Relaxed structures: I41/amd WB(001) on F-43m InSb(110)

6 cells of WB(001) on 2 of InSb(110), with [010] along [001]; the film is strained by +4.5% and −1.5% in the plane and −1.0% along its normal. The learned potential PET-MAD placed the film on the substrate, for up to three pairs of terminations. DFT then relaxed up to 6 Å on each side of the interface, with the rest of the substrate held and the rest of the film rigid, and the same atoms of each slab alone.

The interface (36 B, 20 In, 20 Sb and 36 W atoms), relaxed in r2SCAN+rVV10:
112
Lattice="0 6.5275 0 -9.2313 0 0 0 0 48" pbc="T T F"
Sb -4.616 5.098 6.839
Sb 0 5.098 6.839
In -6.927 3.734 7.656
In -2.311 3.734 7.656
In -9.225 6.472 9.34
In -4.609 6.472 9.34
Sb -6.917 1.583 9.434
Sb -2.302 1.583 9.434
In -6.923 3.264 11.708
In -2.308 3.264 11.708
Sb -4.616 4.896 11.708
Sb 0 4.896 11.708
In -4.616 0 14.016
In 0 0 14.016
Sb -6.923 1.632 14.016
Sb -2.308 1.632 14.016
In -6.923 3.264 16.324
In -2.308 3.264 16.324
Sb -4.616 4.896 16.324
Sb 0 4.896 16.324
In -4.616 0 18.632
In 0 0 18.632
Sb -6.923 1.632 18.632
Sb -2.308 1.632 18.632
In -6.923 3.264 20.94
In -2.308 3.264 20.94
Sb -4.616 4.896 20.94
Sb 0 4.896 20.94
In -4.616 0 23.247
In 0 0 23.247
Sb -6.923 1.632 23.247
Sb -2.308 1.632 23.247
In -6.926 3.312 25.492
Sb -4.586 4.822 25.475
Sb -0.034 4.821 25.475
In -2.31 3.128 25.653
Sb -2.311 1.276 27.798
In -9.049 6.183 27.922
In -4.803 6.184 27.922
Sb -6.927 2.076 28.113
B -6.927 3.736 30.007
B -3.851 0.448 30.145
B -0.772 0.448 30.145
B -3.841 3.725 30.126
B -0.781 3.725 30.126
B -6.927 0.447 30.187
W -8.453 2.093 30.548
W -5.4 2.093 30.548
W -2.311 2.095 30.467
W -8.48 5.363 30.538
W -5.373 5.364 30.538
W -2.311 5.301 30.608
W -6.927 0.486 32.431
W -3.853 0.49 32.411
W -0.77 0.49 32.411
W -6.927 3.668 32.376
W -3.849 3.693 32.414
W -0.774 3.693 32.414
B -8.468 5.347 32.996
B -5.386 5.347 32.996
B -2.311 5.351 33.015
B -8.464 2.086 33.059
B -5.39 2.086 33.059
B -2.311 2.091 33.056
B -6.927 2.09 34.114
B -3.845 2.086 34.123
B -0.778 2.086 34.123
B -6.927 5.338 34.073
B -3.859 5.353 34.077
B -0.763 5.353 34.077
W -8.47 0.439 34.797
W -5.385 0.438 34.797
W -2.311 0.433 34.793
W -8.464 3.73 34.79
W -5.39 3.73 34.79
W -2.311 3.745 34.792
W -6.927 2.085 36.547
W -3.85 2.085 36.547
W -0.772 2.085 36.547
W -6.927 5.349 36.547
W -3.85 5.349 36.547
W -0.772 5.349 36.547
B -8.466 0.455 37.215
B -5.389 0.455 37.215
B -2.312 0.455 37.215
B -8.466 3.719 37.215
B -5.389 3.719 37.215
B -2.312 3.719 37.215
B -8.467 2.087 38.313
B -5.39 2.087 38.313
B -2.313 2.087 38.313
B -8.467 5.351 38.313
B -5.39 5.351 38.313
B -2.313 5.351 38.313
W -6.927 0.455 38.93
W -3.85 0.455 38.93
W -0.773 0.455 38.93
W -6.927 3.718 38.93
W -3.85 3.718 38.93
W -0.773 3.718 38.93
W -8.468 2.086 40.737
W -5.391 2.086 40.737
W -2.314 2.086 40.737
W -8.468 5.35 40.737
W -5.391 5.35 40.737
W -2.314 5.35 40.737
B -6.929 0.455 41.215
B -3.852 0.455 41.215
B -0.775 0.455 41.215
B -6.929 3.719 41.215
B -3.852 3.719 41.215
B -0.775 3.719 41.215

The strained slab of I41/amd WB(001) alone (36 B and 36 W atoms), relaxed in r2SCAN+rVV10:
72
Lattice="0 6.5275 0 -9.2313 0 0 0 0 25.6" pbc="T T F"
B -6.927 0.415 7.29
B -3.85 0.415 7.29
B -0.772 0.415 7.29
B -6.927 3.679 7.29
B -3.85 3.679 7.29
B -0.772 3.679 7.29
W -8.465 2.047 7.719
W -5.388 2.047 7.719
W -2.311 2.047 7.718
W -8.465 5.311 7.719
W -5.388 5.311 7.718
W -2.311 5.311 7.719
W -6.927 0.414 9.544
W -3.85 0.415 9.544
W -0.773 0.416 9.544
W -6.927 3.679 9.544
W -3.85 3.679 9.544
W -0.773 3.678 9.544
B -8.464 2.047 10.173
B -5.389 2.047 10.174
B -2.312 2.047 10.173
B -8.466 5.311 10.174
B -5.388 5.311 10.172
B -2.311 5.311 10.174
B -6.925 2.047 11.246
B -3.852 2.047 11.246
B -0.772 2.047 11.245
B -6.928 5.311 11.245
B -3.848 5.311 11.246
B -0.773 5.311 11.247
W -8.466 0.416 11.92
W -5.388 0.412 11.92
W -2.311 0.418 11.92
W -8.466 3.678 11.92
W -5.388 3.682 11.92
W -2.311 3.676 11.92
W -6.927 2.047 13.678
W -3.849 2.047 13.678
W -0.772 2.047 13.678
W -6.927 5.31 13.678
W -3.849 5.31 13.678
W -0.772 5.31 13.678
B -8.466 0.417 14.346
B -5.389 0.417 14.346
B -2.312 0.417 14.346
B -8.466 3.681 14.346
B -5.389 3.681 14.346
B -2.312 3.681 14.346
B -8.467 2.049 15.444
B -5.39 2.049 15.444
B -2.313 2.049 15.444
B -8.467 5.313 15.444
B -5.39 5.313 15.444
B -2.313 5.313 15.444
W -6.927 0.416 16.061
W -3.85 0.416 16.061
W -0.773 0.416 16.061
W -6.927 3.68 16.061
W -3.85 3.68 16.061
W -0.773 3.68 16.061
W -8.468 2.048 17.869
W -5.391 2.048 17.869
W -2.314 2.048 17.869
W -8.468 5.311 17.869
W -5.391 5.311 17.869
W -2.314 5.311 17.869
B -6.929 0.417 18.346
B -3.852 0.417 18.346
B -0.775 0.417 18.346
B -6.929 3.68 18.346
B -3.852 3.68 18.346
B -0.775 3.68 18.346
